Relaxed point defects in Nb2FeAl3 (P63/mmc)

Each is one defect in a periodic cell, named by the atoms that it adds and removes. Nearby atoms may have rearranged, and its site needn't be the most stable one. Unless it was free, the lattice is the bulk crystal's, which may come from another functional.

One Nb vacancy (Al24Fe8Nb15, net moment 0.7 μB), relaxed in r2SCAN:
47
Lattice="-5.0982 0 8.0508 -5.0982 0 -8.0508 5.0982 -8.8303 0" pbc="T T T"
Al -3.821 -3.672 -6.116
Al -5.104 -1.471 -6.104
Al -1.317 -8.111 -6.014
Al -2.586 -5.901 -6.041
Nb -2.564 -1.476 -4.572
Nb -0.019 -5.89 -4.483
Fe -2.543 -4.412 -4.059
Fe -0.015 -8.826 -4.043
Nb -2.598 -7.329 -3.485
Nb -5.095 -2.898 -3.527
Al -3.983 -5.075 -2.096
Al -0.028 -7.341 -2.006
Al 1.333 -5.193 -2.007
Al -1.29 -5.146 -1.997
Al -2.559 -2.938 -2.02
Al -6.405 -0.729 -2.018
Al -3.832 -0.736 -2.018
Al -1.29 -0.742 -2.019
Nb -0.002 -2.945 -0.556
Nb 2.535 -7.394 -0.499
Nb -2.602 -7.337 -0.527
Nb -5.082 -2.924 -0.512
Fe -7.461 -4.519 -0.078
Fe -5.126 -8.715 -0.025
Fe -2.662 -4.453 -0.009
Fe -5.118 -0.003 -0.012
Al -5.097 -5.893 0.506
Nb -0.012 -5.881 0.52
Nb -7.662 -1.472 0.513
Nb -2.553 -1.483 0.53
Al -3.824 -8.102 2.011
Al -1.302 -8.096 1.986
Al 1.263 -8.089 2.002
Al -2.538 -5.899 2.023
Al -6.367 -3.656 2.017
Al -1.268 -3.678 1.961
Al -5.102 -1.481 2.009
Al -3.811 -3.65 2.078
Nb 0.001 -5.882 3.434
Nb -2.543 -1.465 3.503
Fe -5.114 -0.005 4.007
Fe -2.431 -4.482 4.069
Nb -2.601 -7.383 4.519
Nb -5.105 -2.954 4.572
Al -0.154 -7.259 5.955
Al -2.489 -2.979 6.036
Al -3.84 -0.734 6.041

One Fe vacancy (Al24Fe7Nb16, net moment 2.7 μB), relaxed in r2SCAN:
47
Lattice="-5.0982 0 8.0508 -5.0982 0 -8.0508 5.0982 -8.8303 0" pbc="T T T"
Al -1.28 -8.093 -6.168
Al -5.098 -1.474 -6.181
Al -2.544 -5.9 -6.032
Al -3.831 -3.666 -6.04
Nb 0 -5.906 -4.584
Nb -2.565 -1.466 -4.568
Fe -5.098 -0.012 -4.1
Fe -2.571 -4.415 -4.025
Nb -2.565 -7.365 -3.483
Nb -5.098 -2.945 -3.512
Al 0 -7.359 -2.054
Al -3.831 -5.164 -2.011
Al -1.269 -5.156 -2.035
Al 1.269 -5.156 -2.035
Al -2.544 -2.93 -2.019
Al -6.382 -0.734 -2.039
Al -3.815 -0.734 -2.039
Al -1.28 -0.737 -1.883
Nb -2.472 -7.324 -0.532
Nb 2.472 -7.324 -0.532
Nb 0 -3.028 -0.532
Nb -5.098 -2.936 -0.523
Fe -2.549 -4.415 0
Fe 2.549 -4.415 0
Fe -5.098 0 0
Nb 0 -5.895 0.523
Nb -5.098 -5.803 0.532
Nb -7.571 -1.506 0.532
Nb -2.626 -1.506 0.532
Al -3.818 -8.093 1.883
Al -1.283 -8.097 2.039
Al 1.283 -8.097 2.039
Al -2.554 -5.9 2.019
Al -6.367 -3.674 2.035
Al -3.829 -3.674 2.035
Al -1.267 -3.666 2.011
Al -5.098 -1.472 2.054
Nb 0 -5.885 3.512
Nb -2.533 -1.466 3.483
Fe -2.527 -4.415 4.025
Fe 0 -8.818 4.1
Nb -2.533 -7.365 4.568
Nb -5.098 -2.924 4.584
Al -1.267 -5.164 6.04
Al -2.554 -2.93 6.032
Al 0 -7.357 6.181
Al -3.818 -0.737 6.168

One Al vacancy (Al23Fe8Nb16), relaxed in r2SCAN:
47
Lattice="-5.0982 0 8.0508 -5.0982 0 -8.0508 5.0982 -8.8303 0" pbc="T T T"
Al -1.277 -8.086 -6.038
Al -2.549 -5.881 -6.039
Al -3.827 -3.651 -6.038
Al -5.093 -1.464 -6.038
Nb -2.549 -1.434 -4.559
Nb -0.047 -5.873 -4.54
Fe 0.033 -8.816 -4.033
Fe -2.549 -4.393 -4.013
Nb -2.549 -7.363 -3.49
Nb -5.085 -2.941 -3.498
Al 0 -7.35 -2.012
Al -3.831 -5.156 -2.003
Al -1.267 -5.156 -2.003
Al 1.267 -5.156 -2.023
Al -2.549 -2.942 -1.969
Al -6.379 -0.742 -2.034
Al -3.818 -0.742 -1.991
Al -1.281 -0.742 -1.991
Nb -2.549 -7.374 -0.577
Nb 2.549 -7.363 -0.535
Nb -5.112 -2.941 -0.527
Nb 0.014 -2.941 -0.527
Fe -5.065 -8.816 0.008
Fe -0.034 -8.816 0.008
Fe -7.647 -4.393 -0.013
Fe -2.549 -4.553 0.058
Nb -5.144 -5.872 0.516
Nb 0.046 -5.872 0.516
Nb -2.549 -1.48 0.542
Nb -7.647 -1.433 0.533
Al 1.277 -8.086 2.013
Al -3.797 -7.898 2.013
Al -1.301 -7.898 2.013
Al -3.826 -3.762 2.012
Al -1.272 -3.762 2.012
Al -6.369 -3.651 2.012
Al -5.104 -1.464 2.013
Nb 0.047 -5.873 3.51
Nb -2.549 -1.481 3.483
Fe -0.033 -8.816 4.018
Fe -2.549 -4.55 3.967
Nb -2.549 -7.375 4.604
Nb -5.111 -2.941 4.553
Al 0 -7.35 6.038
Al -1.267 -5.156 6.028
Al -2.549 -2.941 5.995
Al -3.818 -0.742 6.017
